Relaxed structures from a DFT study of P on N's site at the threading screw (c-type) dislocation in GaN (P63mc)

They can include metastable forms and reference structures, such as a clean host or a free molecule. Learned potentials proposed many of the starting structures, and made any amorphous part.

The defect in the dipole's cell (Ga336N335P), relaxed in r2SCAN:
672
Lattice="17.5781 -19.2567 2.5678 20.6375 19.2567 -2.5087 0 0 10.3674" pbc="T T T"
N 15.396 13.278 -1.389
N 16.971 10.526 -1.338
N 23.311 10.568 -1.304
N 24.897 13.33 -1.29
N 20.139 10.553 -1.242
N 18.55 13.312 -1.183
N 21.724 13.325 -1.157
N 23.297 16.093 -0.986
Ga 13.748 8.692 -0.917
Ga 26.519 8.732 -0.889
N 20.122 16.082 -0.939
Ga 15.352 11.436 -0.797
Ga 15.341 5.946 -0.66
Ga 24.907 6.002 -0.684
Ga 16.941 8.697 -0.683
Ga 23.323 8.734 -0.669
Ga 24.925 11.478 -0.731
Ga 20.132 8.718 -0.599
Ga 18.536 11.457 -0.616
Ga 21.73 11.472 -0.596
Ga 16.938 14.205 -0.565
Ga 18.536 5.962 -0.512
Ga 21.724 5.981 -0.517
Ga 20.13 14.211 -0.454
Ga 23.324 14.222 -0.506
Ga 23.309 3.246 -0.356
Ga 16.947 3.212 -0.33
Ga 20.133 3.225 -0.284
N 4.249 3.241 -0.247
Ga 18.526 16.953 -0.227
Ga 21.71 16.964 -0.217
Ga 12.195 0.46 0.019
Ga 15.379 0.465 -0.011
Ga 18.558 0.469 -0.001
Ga 21.721 0.482 0.002
N 32.763 3.171 0.045
N 7.495 3.23 0.06
N 9.263 0.388 0.234
Ga 2.633 2.289 0.237
Ga 23.376 -2.266 0.369
Ga 5.828 2.286 0.356
Ga 34.442 2.259 0.404
N 28.223 -3.238 0.47
Ga 13.823 -2.285 0.48
N 9.051 5.949 0.502
N 31.222 5.959 0.485
Ga 26.56 -2.253 0.598
Ga 31.183 2.138 0.708
N 29.549 3.196 0.669
N 10.618 8.702 0.694
N 29.656 8.73 0.739
Ga 24.975 -5.025 0.774
N 8.948 -3.146 0.777
N 10.737 3.213 0.807
N 7.431 -5.925 0.92
Ga 12.243 -5.024 0.909
Ga 10.634 -2.244 0.938
Ga 9.049 2.384 0.873
Ga 7.393 5.031 0.873
Ga 32.855 4.994 0.861
N 28.056 5.969 0.929
N 12.219 5.943 0.97
N 13.79 8.694 1.038
Ga 10.65 -7.771 1.144
Ga 26.56 -7.799 1.077
N 31.422 -3.227 1.149
Ga 8.984 7.777 1.149
N 26.482 8.736 1.067
Ga 28.133 -5.045 1.183
N 15.392 11.435 1.156
N 24.898 11.499 1.224
N 5.816 -3.164 1.318
N 26.422 3.235 1.317
Ga 29.705 5.019 1.32
N 15.367 5.919 1.297
N 24.878 5.981 1.27
N 16.961 8.685 1.27
N 23.304 8.732 1.284
N 18.551 11.464 1.337
Ga 29.738 -7.805 1.445
Ga 9.064 -4.985 1.364
N 13.796 3.136 1.436
Ga 10.58 5.022 1.39
N 18.544 5.934 1.443
N 21.717 5.955 1.437
N 20.132 8.71 1.354
N 21.722 11.484 1.358
N 16.977 14.222 1.388
N 23.31 14.253 1.449
Ga 7.478 -7.77 1.499
N 34.526 -3.17 1.534
Ga 29.744 -2.388 1.505
Ga 12.161 7.784 1.536
Ga 28.112 7.807 1.545
N 20.139 14.237 1.499
N 27.979 0.472 1.632
N 16.964 3.165 1.626
N 23.302 3.196 1.6
Ga 13.755 10.533 1.647
Ga 31.346 -5.078 1.689
N 7.164 -0.372 1.665
P 29.611 -0.086 1.711
N 20.138 3.182 1.671
Ga 26.522 10.569 1.716
N 18.552 16.993 1.726
N 21.717 17.002 1.737
Ga 5.878 -5.031 1.786
N 4.17 -0.391 1.81
Ga 28.04 2.382 1.823
Ga 26.503 5.095 1.811
Ga 15.344 7.78 1.838
Ga 24.92 7.828 1.846
Ga 15.373 13.248 1.847
Ga 7.399 -2.253 1.89
N 1.036 -0.411 1.861
N 32.915 -0.358 1.896
N 36.096 -0.415 1.935
N 15.407 0.393 1.945
N 24.915 0.428 1.931
Ga 13.748 5.025 1.866
Ga 16.951 10.523 1.894
Ga 23.33 10.567 1.927
Ga 24.93 13.32 1.938
N 12.248 0.289 1.974
N 18.576 0.418 1.954
N 21.747 0.429 1.959
Ga 18.541 7.79 1.995
Ga 21.732 7.81 1.998
Ga 20.138 10.548 1.988
Ga 18.545 13.285 2.045
Ga 12.226 2.218 2.052
Ga 16.944 5.04 2.094
Ga 23.323 5.07 2.075
Ga 21.734 13.304 2.072
Ga 4.253 -2.28 2.192
Ga 32.91 -2.288 2.168
N 2.623 2.352 2.194
Ga 20.136 5.053 2.157
Ga 23.326 16.057 2.242
N 15.388 -16.034 2.323
N 18.609 -16.023 2.259
N 17.012 -2.339 2.274
N 20.202 -2.328 2.254
N 23.402 -2.322 2.329
Ga 8.806 0.343 2.309
Ga 15.375 2.286 2.314
Ga 24.903 2.329 2.263
N 5.807 2.38 2.305
Ga 20.133 16.04 2.289
N 13.834 -2.363 2.432
Ga 18.553 2.299 2.391
Ga 21.733 2.312 2.385
N 34.456 2.353 2.367
N 16.998 -13.292 2.511
N 20.211 -13.285 2.514
N 18.611 -5.073 2.481
N 21.809 -5.065 2.527
N 18.607 -10.55 2.609
N 17.009 -7.816 2.631
N 20.211 -7.809 2.615
N 15.417 -5.083 2.583
N 26.634 -2.323 2.573
Ga 2.61 0.462 2.596
Ga 5.721 0.474 2.587
N 13.78 -13.304 2.669
N 23.425 -13.29 2.692
N 15.4 -10.558 2.69
N 21.815 -10.547 2.684
N 25.009 -5.051 2.73
Ga 16.997 -0.455 2.695
Ga 20.166 -0.447 2.695
Ga 23.336 -0.43 2.714
Ga 26.494 -0.414 2.728
Ga 34.535 0.449 2.703
Ga 37.677 0.455 2.679
N 31.266 2.502 2.714
Ga 17.013 -16.974 2.813
N 13.811 -7.819 2.798
N 23.413 -7.801 2.752
Ga 13.842 -0.461 2.751
N 8.965 2.27 2.829
N 7.422 5.06 2.827
N 32.862 5.119 2.816
N 25.015 -10.552 2.915
N 12.197 -10.542 2.916
N 12.231 -5.092 2.861
N 10.679 -2.422 2.898
Ga 31.574 0.655 2.883
N 26.601 -7.8 3.033
Ga 18.611 -3.204 2.973
Ga 21.796 -3.192 3.005
Ga 4.205 3.213 2.98
Ga 15.413 -14.231 3.138
Ga 18.606 -14.222 3.066
Ga 21.793 -14.22 3.15
N 10.609 -7.772 3.101
N 28.199 -5.058 3.144
Ga 15.441 -3.213 3.064
Ga 10.716 -0.536 3.107
N 9.031 7.766 3.106
Ga 17.014 -11.473 3.243
Ga 20.201 -11.466 3.242
Ga 17.025 -5.964 3.202
Ga 20.206 -5.953 3.178
Ga 24.995 -3.166 3.169
Ga 15.428 -8.724 3.344
Ga 18.612 -8.714 3.257
Ga 21.796 -8.707 3.321
Ga 23.389 -5.943 3.304
N 9.011 -4.992 3.325
Ga 7.378 3.179 3.272
Ga 32.914 3.261 3.261
N 29.634 5.053 3.278
Ga 13.823 -11.478 3.395
Ga 23.383 -11.468 3.402
N 29.784 -7.802 3.402
Ga 13.852 -5.977 3.384
Ga 12.301 -3.242 3.364
N 10.626 4.97 3.352
Ga 24.973 -8.713 3.535
N 7.434 -7.753 3.456
N 29.932 -2.492 3.479
N 12.203 7.751 3.493
N 28.066 7.804 3.502
Ga 12.238 -8.708 3.574
Ga 26.555 -5.952 3.602
N 31.421 -5.097 3.64
N 13.79 10.526 3.603
Ga 10.648 -11.472 3.688
Ga 10.655 -5.935 3.728
N 5.846 -4.98 3.744
Ga 28.191 -3.224 3.711
Ga 8.979 5.924 3.726
Ga 31.292 5.956 3.712
N 26.487 10.569 3.672
N 7.43 -2.171 3.849
N 27.971 2.284 3.773
N 13.794 4.984 3.824
N 26.457 5.058 3.765
N 15.375 7.762 3.794
N 24.892 7.812 3.8
N 16.966 10.533 3.847
N 15.381 13.297 3.798
Ga 9.063 -8.695 3.904
Ga 28.148 -8.717 3.867
Ga 29.655 3.224 3.873
N 18.551 7.779 3.948
Ga 10.571 8.697 3.921
N 20.139 10.552 3.942
N 23.312 10.567 3.88
N 24.897 13.33 3.894
Ga 29.747 -5.971 4.032
Ga 9.08 -3.166 3.982
N 12.24 2.175 3.997
Ga 10.563 3.136 3.999
N 16.963 5.011 4.048
N 23.3 5.044 4.028
N 21.722 7.797 3.951
Ga 29.701 8.724 3.966
N 18.549 13.31 4
N 21.723 13.325 4.027
Ga 7.479 -5.93 4.148
N 32.987 -2.267 4.117
N 4.257 -2.232 4.147
Ga 29.834 -0.669 4.122
N 20.136 5.028 4.11
N 24.87 2.289 4.214
Ga 12.152 5.93 4.198
Ga 28.107 5.979 4.158
N 20.121 16.082 4.245
N 23.295 16.093 4.198
N 15.379 2.245 4.268
N 18.554 2.264 4.345
N 21.722 2.276 4.339
Ga 13.748 8.696 4.266
Ga 26.519 8.732 4.295
Ga 31.389 -3.315 4.41
Ga 15.345 11.448 4.386
Ga 5.898 -3.176 4.543
N 2.652 0.502 4.548
N 5.852 0.536 4.519
Ga 26.503 3.264 4.549
Ga 15.341 5.948 4.524
Ga 24.914 5.995 4.501
Ga 16.939 8.7 4.5
Ga 23.325 8.732 4.515
Ga 24.925 11.478 4.453
N 16.973 -0.492 4.65
N 20.154 -0.483 4.648
N 37.689 0.494 4.633
Ga 20.132 8.717 4.585
Ga 18.536 11.457 4.568
Ga 21.73 11.471 4.588
Ga 16.938 14.202 4.618
N 13.774 -0.51 4.707
N 23.313 -0.477 4.667
N 26.417 -0.464 4.687
N 34.529 0.488 4.656
Ga 13.74 3.198 4.659
Ga 18.537 5.963 4.672
Ga 21.727 5.98 4.667
Ga 20.129 14.211 4.73
Ga 23.323 14.222 4.678
N 17.013 -16.916 4.77
Ga 34.529 -3.236 4.754
N 31.386 0.451 4.777
Ga 23.319 3.247 4.829
N 18.598 -3.228 4.928
Ga 7.508 -0.404 4.904
Ga 28.04 0.51 4.868
N 4.252 3.241 4.937
Ga 16.949 3.212 4.854
Ga 20.138 3.225 4.9
N 18.607 -14.173 5.021
N 15.391 -3.233 5.021
N 21.804 -3.222 4.962
Ga 4.263 -0.45 5.044
Ga 18.522 16.952 4.956
Ga 21.708 16.963 4.967
N 15.41 -14.175 5.094
N 21.803 -14.166 5.103
N 20.212 -5.964 5.132
N 25.018 -3.215 5.132
Ga 1.069 -0.462 5.092
Ga 32.961 -0.523 5.132
N 10.464 -0.407 5.087
N 17.008 -11.44 5.196
N 20.21 -11.437 5.195
N 18.611 -8.703 5.21
N 17.006 -5.967 5.156
Ga 36.11 -0.476 5.165
Ga 12.196 0.461 5.203
Ga 15.381 0.466 5.173
Ga 18.563 0.47 5.183
Ga 21.734 0.483 5.187
Ga 24.881 0.52 5.153
N 7.496 3.229 5.243
N 32.843 3.238 5.219
N 13.81 -11.43 5.349
N 15.407 -8.701 5.298
N 21.816 -8.704 5.275
N 13.796 -5.963 5.34
N 23.42 -5.962 5.261
N 12.166 -3.207 5.327
N 23.411 -11.449 5.356
N 9.264 0.388 5.418
Ga 2.637 2.289 5.422
Ga 15.43 -16.054 5.548
Ga 18.608 -16.048 5.487
N 12.199 -8.699 5.53
N 25.016 -8.718 5.492
Ga 17.005 -2.285 5.503
Ga 20.193 -2.279 5.481
Ga 5.83 2.286 5.54
N 10.608 -11.454 5.645
N 26.62 -5.958 5.56
Ga 23.381 -2.263 5.553
Ga 34.474 2.265 5.595
Ga 17.017 -13.299 5.74
Ga 20.197 -13.294 5.743
N 10.591 -5.934 5.687
Ga 18.611 -5.035 5.711
N 28.254 -3.17 5.667
Ga 13.824 -2.284 5.664
N 9.051 5.948 5.685
N 31.236 5.966 5.672
Ga 18.609 -10.543 5.839
N 28.198 -8.729 5.824
Ga 20.205 -7.787 5.845
Ga 15.426 -5.039 5.813
Ga 21.797 -5.029 5.756
Ga 26.564 -2.245 5.78
N 29.585 3.217 5.824
Ga 13.845 -13.282 5.894
Ga 23.378 -13.302 5.919
Ga 15.428 -10.54 5.92
Ga 21.794 -10.542 5.913
N 9.02 -8.696 5.86
Ga 17.02 -7.789 5.861
Ga 31.276 2.288 5.859
N 10.618 8.7 5.877
N 29.656 8.732 5.922
Ga 13.833 -7.79 6.028
Ga 23.39 -7.785 5.98
N 29.792 -5.958 5.988
Ga 24.979 -5.017 5.959
N 8.948 -3.146 5.961
N 10.738 3.212 5.991
Ga 24.978 -10.554 6.142
Ga 12.24 -10.54 6.143
N 7.43 -5.924 6.104
Ga 12.243 -5.023 6.092
Ga 10.634 -2.244 6.122
Ga 9.05 2.384 6.056
Ga 7.393 5.031 6.057
Ga 32.883 5.029 6.062
N 28.065 5.968 6.114
N 12.22 5.942 6.154
N 13.791 8.693 6.222
Ga 10.65 -7.769 6.327
Ga 26.567 -7.785 6.26
N 31.375 -3.168 6.347
Ga 8.984 7.776 6.332
N 26.484 8.734 6.251
N 15.39 11.437 6.338
Ga 28.151 -5.003 6.363
N 24.899 11.498 6.408
Ga 9.063 -4.984 6.548
N 5.815 -3.164 6.502
N 26.489 3.181 6.503
Ga 29.712 5.023 6.503
N 15.369 5.918 6.48
N 24.896 5.962 6.455
N 16.962 8.685 6.454
N 20.135 8.707 6.538
N 23.309 8.725 6.468
N 18.553 11.462 6.521
N 21.724 11.481 6.541
Ga 29.738 -7.793 6.628
N 13.797 3.135 6.62
Ga 10.581 5.022 6.574
N 18.547 5.932 6.626
N 21.724 5.95 6.621
N 16.979 14.219 6.572
N 23.31 14.253 6.632
Ga 7.477 -7.769 6.683
N 34.527 -3.179 6.711
Ga 29.733 -2.191 6.727
Ga 12.161 7.783 6.719
Ga 28.113 7.805 6.729
N 20.139 14.235 6.683
N 7.164 -0.372 6.849
N 16.967 3.164 6.81
N 23.326 3.185 6.785
Ga 13.756 10.531 6.83
Ga 31.325 -5.041 6.869
N 28.256 0.366 6.865
N 20.147 3.179 6.855
Ga 26.523 10.567 6.9
N 18.552 16.989 6.909
N 21.717 17.001 6.921
Ga 5.877 -5.03 6.97
N 1.031 -0.411 7.046
N 4.168 -0.391 6.994
Ga 28.13 2.306 6.994
Ga 13.748 5.025 7.05
Ga 26.524 5.062 6.987
Ga 15.345 7.779 7.022
Ga 24.927 7.815 7.027
Ga 15.371 13.251 7.026
Ga 7.398 -2.253 7.074
N 32.926 -0.403 7.072
N 36.083 -0.416 7.121
N 15.41 0.393 7.128
N 18.583 0.417 7.138
N 21.766 0.425 7.143
N 24.964 0.413 7.113
Ga 16.951 10.523 7.076
Ga 23.333 10.562 7.11
Ga 24.93 13.319 7.122
N 29.541 -0.275 7.206
N 12.249 0.289 7.158
Ga 12.227 2.218 7.236
Ga 18.542 7.789 7.179
Ga 21.735 7.806 7.181
Ga 20.14 10.546 7.172
Ga 18.545 13.283 7.229
Ga 16.946 5.04 7.278
Ga 20.141 5.051 7.341
Ga 23.333 5.062 7.259
Ga 21.735 13.302 7.256
N 18.616 -16.021 7.442
Ga 4.252 -2.28 7.375
N 20.206 -2.328 7.437
Ga 32.913 -2.311 7.356
Ga 24.935 2.314 7.445
N 2.621 2.351 7.378
Ga 23.326 16.057 7.425
N 15.408 -16.026 7.506
N 17.014 -2.338 7.458
N 23.41 -2.326 7.512
Ga 8.806 0.343 7.494
Ga 15.377 2.286 7.498
N 5.806 2.38 7.489
Ga 20.133 16.039 7.472
N 13.835 -2.363 7.615
Ga 18.558 2.299 7.575
Ga 21.745 2.309 7.568
N 34.444 2.334 7.555
N 17.005 -13.288 7.695
N 20.214 -13.284 7.698
N 18.612 -5.072 7.665
N 21.81 -5.065 7.711
N 18.609 -10.548 7.793
N 17.011 -7.813 7.814
N 20.212 -7.808 7.798
N 15.418 -5.081 7.767
N 26.642 -2.36 7.756
Ga 2.607 0.462 7.78
Ga 5.72 0.474 7.771
Ga 31.386 0.528 7.814
N 31.227 2.424 7.829
N 13.798 -13.283 7.852
N 23.426 -13.29 7.876
N 15.406 -10.55 7.874
N 21.815 -10.547 7.867
N 23.412 -7.803 7.935
N 25.008 -5.056 7.915
Ga 13.843 -0.461 7.934
Ga 17.001 -0.455 7.879
Ga 20.176 -0.447 7.877
Ga 23.361 -0.435 7.898
Ga 26.557 -0.448 7.887
Ga 34.502 0.435 7.9
Ga 37.666 0.452 7.863
Ga 17.024 -16.973 7.999
N 13.812 -7.816 7.981
N 12.232 -5.092 8.044
N 8.964 2.27 8.012
N 7.421 5.059 8.01
N 32.848 5.068 8.017
N 25.015 -10.554 8.098
N 12.201 -10.537 8.1
N 10.679 -2.422 8.082
N 26.601 -7.805 8.215
Ga 15.442 -3.212 8.248
Ga 18.613 -3.202 8.156
Ga 21.8 -3.191 8.189
Ga 4.203 3.212 8.163
Ga 15.422 -14.225 8.323
Ga 18.61 -14.22 8.251
Ga 21.794 -14.22 8.334
N 10.61 -7.771 8.285
N 28.203 -5.074 8.319
Ga 10.717 -0.536 8.29
N 9.029 7.763 8.29
Ga 17.017 -11.47 8.427
Ga 20.202 -11.466 8.426
Ga 18.613 -8.713 8.441
Ga 17.027 -5.962 8.386
Ga 20.207 -5.953 8.362
Ga 24.997 -3.172 8.361
Ga 32.861 3.183 8.45
Ga 15.431 -8.719 8.529
Ga 21.796 -8.708 8.505
Ga 23.388 -5.945 8.488
N 9.011 -4.991 8.509
Ga 12.302 -3.242 8.547
Ga 7.377 3.179 8.456
N 10.625 4.969 8.535
N 29.63 5.031 8.466
Ga 13.831 -11.466 8.581
Ga 23.383 -11.469 8.586
N 7.433 -7.754 8.64
N 29.785 -7.805 8.585
Ga 13.853 -5.975 8.568
Ga 24.973 -8.715 8.718
N 29.918 -2.456 8.693
N 12.203 7.748 8.677
N 28.067 7.8 8.686
Ga 12.239 -8.705 8.758
Ga 26.555 -5.958 8.781
N 31.414 -5.091 8.818
N 13.793 10.52 8.786
Ga 10.651 -11.466 8.872
Ga 10.655 -5.934 8.912
N 5.846 -4.98 8.928
Ga 28.193 -3.247 8.88
N 27.929 2.302 8.949
N 26.447 5.066 8.941
Ga 8.978 5.923 8.91
Ga 31.287 5.943 8.895
N 26.488 10.568 8.855
N 7.43 -2.171 9.033
N 13.793 4.983 9.007
N 15.376 7.76 8.977
N 24.89 7.815 8.981
Ga 9.063 -8.695 9.087
Ga 28.148 -8.718 9.05
Ga 29.634 3.208 9.076
N 18.552 7.777 9.131
N 21.722 7.798 9.134
Ga 10.57 8.693 9.105
Ga 29.702 8.72 9.15
Ga 29.748 -5.976 9.217
Ga 9.08 -3.166 9.165
N 12.239 2.175 9.181
Ga 10.562 3.135 9.183
N 16.963 5.01 9.232
N 23.297 5.043 9.212
Ga 7.479 -5.93 9.332
N 32.997 -2.284 9.302
N 4.257 -2.232 9.331
Ga 29.725 -0.653 9.311
N 20.134 5.027 9.293
Ga 28.102 5.975 9.341
N 24.857 2.281 9.397
Ga 12.151 5.928 9.381
N 15.378 2.245 9.451
N 18.551 2.263 9.528
N 21.715 2.274 9.521
Ga 31.394 -3.308 9.577
Ga 5.898 -3.176 9.726
N 31.353 0.38 9.729
N 2.649 0.502 9.732
N 5.851 0.536 9.703
Ga 26.468 3.288 9.73
N 16.97 -0.493 9.833
N 20.145 -0.486 9.83
N 23.291 -0.484 9.848
N 26.356 -0.506 9.841
N 37.681 0.491 9.816
Ga 13.739 3.198 9.842
Ga 34.531 -3.238 9.943
N 13.773 -0.511 9.89
N 34.508 0.475 9.852
N 17.008 -16.918 9.956
Ga 27.919 0.569 9.981
N 18.595 -3.229 10.111
N 21.799 -3.226 10.145
Ga 7.507 -0.404 10.087
N 18.605 -14.175 10.205
N 15.39 -3.235 10.204
Ga 4.261 -0.449 10.227
N 15.405 -14.184 10.278
N 21.801 -14.167 10.287
N 17.004 -5.969 10.34
N 20.21 -5.966 10.316
N 25.01 -3.225 10.322
Ga 1.064 -0.462 10.274
Ga 32.9 -0.509 10.265
Ga 36.099 -0.479 10.345
N 10.463 -0.407 10.271
Ga 24.855 0.509 10.336
N 17.005 -11.444 10.38
N 20.208 -11.439 10.379
N 18.609 -8.705 10.394
N 23.415 -5.968 10.444
N 23.409 -11.452 10.54
N 13.803 -11.447 10.536
N 15.404 -8.707 10.483
N 21.813 -8.706 10.459
N 13.795 -5.965 10.524
N 12.165 -3.208 10.511
Ga 15.415 -16.063 10.733
Ga 18.603 -16.05 10.671
N 12.198 -8.704 10.714
N 25.011 -8.725 10.674
N 26.607 -5.98 10.74
Ga 17.004 -2.286 10.687
Ga 20.19 -2.281 10.665
N 10.606 -11.465 10.829
Ga 17.011 -13.304 10.924
Ga 20.194 -13.296 10.927
N 10.591 -5.936 10.871
Ga 18.608 -5.037 10.895
Ga 21.794 -5.031 10.94
Ga 18.606 -10.546 11.023
N 9.02 -8.699 11.044
N 28.196 -8.735 11.008
Ga 17.017 -7.793 11.045
Ga 20.203 -7.789 11.029
Ga 15.424 -5.04 10.997
Ga 13.831 -13.306 11.081
Ga 23.376 -13.304 11.102
Ga 15.423 -10.549 11.104
Ga 21.792 -10.544 11.097
Ga 13.832 -7.793 11.212
Ga 23.388 -7.789 11.164
N 29.793 -5.971 11.176
Ga 24.975 -10.559 11.326
Ga 12.237 -10.547 11.328
